Relaxed point defects in BaSnN2 (P212121)

Each is one defect in a periodic cell, named by the atoms that it adds and removes. Nearby atoms may have rearranged, and its site needn't be the most stable one. Unless it was free, the lattice is the bulk crystal's, which may come from another functional.

One N vacancy (Ba40N79Sn40, charge +1), relaxed in r2SCAN+rVV10:
159
Lattice="0 0 15.6381 -12.1786 6.1071 7.8191 -6.0893 -12.2143 7.8191" pbc="T T T"
Sn -3.082 -1.638 2.94
N -1.413 -0.533 3.613
N -4.48 -2.484 4.199
Ba -2.805 -4.603 4.897
N -5.114 -5.844 5.618
N -5.126 0.263 5.628
N -7.07 3.319 6.107
Sn -6.046 -4.454 6.836
Sn -6.049 1.65 6.849
Ba -9.383 4.565 6.838
Ba -3.324 -1.547 6.863
N -7.7 -5.526 7.52
N -1.597 0.538 7.542
N -7.693 0.579 7.562
N -4.652 -3.619 8.113
N -10.742 2.512 8.119
Ba -6.346 -7.562 8.767
Sn -9.096 -4.674 8.784
Sn -3.004 -4.693 8.805
Ba -6.343 -1.497 8.808
Sn -9.104 1.426 8.81
Sn -2.995 1.417 8.794
Ba -12.432 4.62 8.784
N -4.02 -6.371 9.534
N -10.11 -6.34 9.534
N -4.022 -0.251 9.536
N -10.13 -0.23 9.565
N -8.166 -9.39 9.981
N -8.166 -3.297 10.013
N -2.077 -3.316 10.035
N -8.199 2.8 10.073
Ba -5.881 -10.6 10.642
Sn -9.181 -7.731 10.746
Ba -5.841 1.553 10.748
Ba -11.926 -4.535 10.755
Ba -5.843 -4.547 10.754
Sn -9.185 -1.63 10.761
Sn -3.097 -1.637 10.761
Ba -11.92 1.604 10.793
Sn -9.162 4.514 10.765
N -7.53 -6.667 11.448
N -1.445 -0.558 11.446
N -13.615 -0.543 11.425
N -7.538 -0.555 11.455
N -10.584 -8.589 11.998
N -4.499 -8.63 12.003
N -10.58 -2.482 12.025
N -4.495 -2.489 12.021
N -10.529 3.792 12.155
Ba -8.922 -10.704 12.689
Sn -12.226 -7.511 12.704
Sn -6.134 -7.533 12.701
Ba -8.883 -4.601 12.706
Ba -2.795 -4.597 12.715
Sn -12.226 -1.395 12.701
Sn -6.139 -1.409 12.714
Ba -8.872 1.494 12.708
Sn -12.255 4.771 12.775
N -5.108 -5.868 13.444
N -11.201 -5.845 13.444
N -11.211 0.291 13.425
N -5.115 0.266 13.439
N -7.067 -8.949 13.902
N -13.156 -2.78 13.926
N -7.066 -2.803 13.932
N -13.157 3.334 13.933
N -7.067 3.322 13.93
Sn -6.045 -10.659 14.562
Ba -9.386 -7.658 14.649
Sn -12.13 -4.456 14.66
Sn -6.037 -4.473 14.664
Ba -9.387 -1.551 14.653
Ba -15.481 -1.548 14.653
Ba -3.292 -1.544 14.651
Sn -6.049 1.645 14.661
Sn -12.132 1.65 14.676
Ba -9.33 4.496 14.702
N -13.784 0.577 15.348
N -7.696 0.563 15.346
N -7.674 -5.563 15.36
N -13.776 -5.537 15.357
N -1.593 0.575 15.352
N -10.728 -9.713 15.918
N -16.827 -3.606 15.927
N -10.727 -3.609 15.92
N -4.632 -3.609 15.914
N -10.734 2.496 15.935
Ba -12.425 -7.605 16.617
Ba -6.329 -7.649 16.586
Sn -15.172 -4.684 16.616
Sn -9.082 -4.699 16.607
Sn -2.992 -4.692 16.616
Ba -12.436 -1.502 16.618
Ba -6.332 -1.499 16.613
Sn -9.092 1.4 16.622
Sn -3.006 1.425 16.598
Ba -12.439 4.589 16.664
N -10.113 -6.367 17.334
N -4.023 -6.371 17.329
N -16.208 -6.343 17.362
N -10.121 -0.261 17.351
N -4.004 -0.246 17.365
N -8.151 -9.417 17.835
N -8.153 -3.308 17.824
N -2.059 -3.305 17.845
N -8.157 2.805 17.816
N -14.246 -3.321 17.867
Ba -5.836 -10.673 18.553
Sn -9.176 -7.743 18.56
Ba -5.839 -4.562 18.551
Ba -11.908 -4.545 18.568
Sn -15.27 -1.642 18.578
Sn -9.175 -1.642 18.566
Ba -11.929 1.548 18.584
Ba -5.849 1.56 18.56
Sn -9.175 4.468 18.574
N -7.531 -6.66 19.244
N -13.609 -6.634 19.276
N -13.631 -0.555 19.271
N -7.534 -0.553 19.253
N -10.583 -8.597 19.819
N -4.489 -8.598 19.816
N -10.568 -2.485 19.838
N -10.579 3.617 19.831
Ba -8.883 -10.704 20.516
Sn -12.214 -7.508 20.527
Sn -6.134 -7.513 20.505
Ba -14.95 -4.575 20.529
Ba -8.873 -4.6 20.523
Sn -12.221 -1.412 20.517
Sn -6.135 -1.404 20.516
Ba -8.887 1.505 20.532
Sn -12.223 4.7 20.527
N -11.18 -5.852 21.266
N -11.203 0.255 21.274
N -7.063 -8.89 21.735
N -13.174 -2.835 21.681
N -7.062 -2.781 21.744
N -13.152 3.318 21.75
Sn -6.041 -10.558 22.465
Ba -9.379 -7.658 22.477
Sn -12.128 -4.469 22.471
Ba -15.462 -1.54 22.471
Ba -9.377 -1.544 22.482
Sn -12.132 1.648 22.491
N -13.78 -5.559 23.141
N -13.777 0.566 23.171
N -16.802 -3.686 23.622
N -10.746 -9.717 23.742
N -10.75 -3.596 23.738
Sn -15.164 -4.71 24.419
Ba -12.425 -1.475 24.441
Ba -12.406 -7.592 24.455
N -16.193 -6.374 25.155
N -14.257 -3.304 25.63
Sn -15.265 -1.63 26.384
N -13.623 -6.658 27.078
Ba -14.971 -4.598 28.342
N -17.286 -5.84 29.071

One N vacancy (Ba40N79Sn40, charge +2, atomic moments summing to 0.6 μB), relaxed in r2SCAN+rVV10:
159
Lattice="0 0 15.6381 -12.1786 6.1071 7.8191 -6.0893 -12.2143 7.8191" pbc="T T T"
Sn -3.1 -1.642 2.934
N -1.418 -0.52 3.62
N -4.475 -2.479 4.212
Ba -2.81 -4.628 4.895
N -5.118 -5.843 5.618
N -5.118 0.267 5.627
N -7.068 3.324 6.107
Sn -6.045 -4.452 6.837
Sn -6.048 1.654 6.841
Ba -9.382 4.57 6.83
Ba -3.334 -1.555 6.864
N -7.699 -5.524 7.515
N -1.568 0.529 7.545
N -7.683 0.584 7.567
N -4.648 -3.621 8.115
N -10.735 2.511 8.111
Ba -6.352 -7.557 8.771
Sn -9.092 -4.678 8.785
Sn -3.004 -4.701 8.81
Ba -6.351 -1.5 8.804
Sn -9.1 1.426 8.806
Sn -2.999 1.428 8.787
Ba -12.435 4.614 8.76
N -4.028 -6.373 9.541
N -10.104 -6.343 9.534
N -4 -0.255 9.503
N -10.124 -0.241 9.546
N -8.164 -9.395 9.997
N -8.164 -3.298 10.013
N -2.076 -3.318 10.034
N -8.212 2.791 10.094
Ba -5.874 -10.595 10.637
Ba -5.847 1.548 10.741
Sn -9.178 -7.728 10.751
Ba -11.917 -4.539 10.756
Ba -5.841 -4.538 10.753
Sn -9.186 -1.633 10.756
Sn -3.09 -1.635 10.754
Ba -11.91 1.546 10.764
Sn -9.157 4.522 10.752
N -13.602 -0.554 11.416
N -1.444 -0.554 11.442
N -7.53 -6.66 11.451
N -7.543 -0.553 11.451
N -10.585 -8.587 11.999
N -4.512 -8.63 12.021
N -10.577 -2.484 12.025
N -4.497 -2.473 12.009
N -10.516 3.822 12.175
Ba -8.936 -10.69 12.686
Sn -12.228 -7.508 12.7
Sn -6.132 -7.506 12.705
Ba -14.964 -4.596 12.707
Ba -8.878 -4.593 12.708
Ba -2.795 -4.582 12.711
Sn -12.224 -1.407 12.705
Sn -6.143 -1.401 12.711
Ba -8.87 1.486 12.716
Sn -12.321 4.623 12.689
N -11.206 -5.839 13.436
N -11.21 0.287 13.412
N -5.121 0.276 13.431
N -5.102 -5.855 13.455
N -7.089 -8.904 13.916
N -13.156 -2.781 13.936
N -7.06 -2.792 13.937
N -13.178 3.293 13.946
N -7.068 3.323 13.928
Sn -6.089 -10.554 14.636
Ba -3.297 -1.533 14.646
Ba -9.396 -7.627 14.658
Sn -12.13 -4.457 14.663
Sn -6.03 -4.457 14.672
Ba -15.486 -1.556 14.662
Ba -9.391 -1.555 14.659
Sn -12.13 1.614 14.689
Sn -6.049 1.649 14.664
Ba -9.323 4.493 14.706
N -7.7 0.567 15.341
N -13.774 -5.538 15.366
N -7.665 -5.549 15.369
N -13.786 0.557 15.359
N -1.595 0.58 15.35
N -10.72 -9.708 15.903
N -16.833 -3.61 15.937
N -10.728 -3.61 15.924
N -4.624 -3.595 15.927
N -10.738 2.493 15.927
Ba -12.423 -7.609 16.621
Ba -6.32 -7.589 16.614
Sn -15.174 -4.686 16.621
Sn -9.079 -4.689 16.613
Sn -2.984 -4.677 16.627
Ba -12.442 -1.52 16.634
Ba -6.339 -1.487 16.611
Sn -9.093 1.401 16.622
Sn -3.003 1.431 16.599
Ba -12.434 4.571 16.668
N -10.109 -6.366 17.328
N -4.013 -6.354 17.345
N -10.123 -0.26 17.349
N -16.217 -6.348 17.357
N -4.001 -0.236 17.374
N -8.134 -9.411 17.809
N -8.15 -3.3 17.827
N -8.159 2.812 17.807
N -14.261 -3.331 17.889
N -2.042 -3.294 17.864
Ba -5.831 -10.672 18.571
Sn -9.176 -7.744 18.552
Ba -11.906 -4.551 18.568
Ba -5.84 -4.538 18.563
Sn -15.281 -1.643 18.588
Sn -9.177 -1.637 18.569
Ba -11.932 1.535 18.587
Ba -5.857 1.568 18.555
Sn -9.178 4.469 18.571
N -7.525 -6.664 19.231
N -13.619 -6.629 19.283
N -13.645 -0.558 19.288
N -7.534 -0.547 19.254
N -10.587 -8.601 19.802
N -4.486 -8.594 19.816
N -10.572 -2.488 19.834
N -10.585 3.617 19.821
Ba -8.885 -10.7 20.52
Sn -12.216 -7.513 20.521
Sn -6.132 -7.511 20.505
Ba -14.952 -4.566 20.537
Ba -8.873 -4.6 20.521
Sn -12.222 -1.417 20.516
Sn -6.137 -1.396 20.518
Ba -8.888 1.507 20.532
Sn -12.224 4.701 20.525
N -11.18 -5.858 21.258
N -11.205 0.252 21.27
N -7.062 -8.889 21.731
N -13.175 -2.845 21.678
N -7.058 -2.777 21.746
N -13.152 3.323 21.753
Sn -6.042 -10.556 22.466
Ba -9.38 -7.653 22.474
Sn -12.123 -4.476 22.467
Ba -15.444 -1.511 22.464
Ba -9.376 -1.543 22.475
Sn -12.127 1.649 22.484
N -13.782 -5.561 23.136
N -13.762 0.575 23.196
N -16.766 -3.672 23.609
N -10.744 -9.715 23.744
N -10.743 -3.604 23.73
Sn -15.146 -4.725 24.435
Ba -12.419 -1.504 24.428
Ba -12.399 -7.592 24.453
N -16.203 -6.372 25.151
N -14.258 -3.305 25.63
Sn -15.261 -1.63 26.385
N -13.626 -6.657 27.073
N -17.289 -5.836 29.067
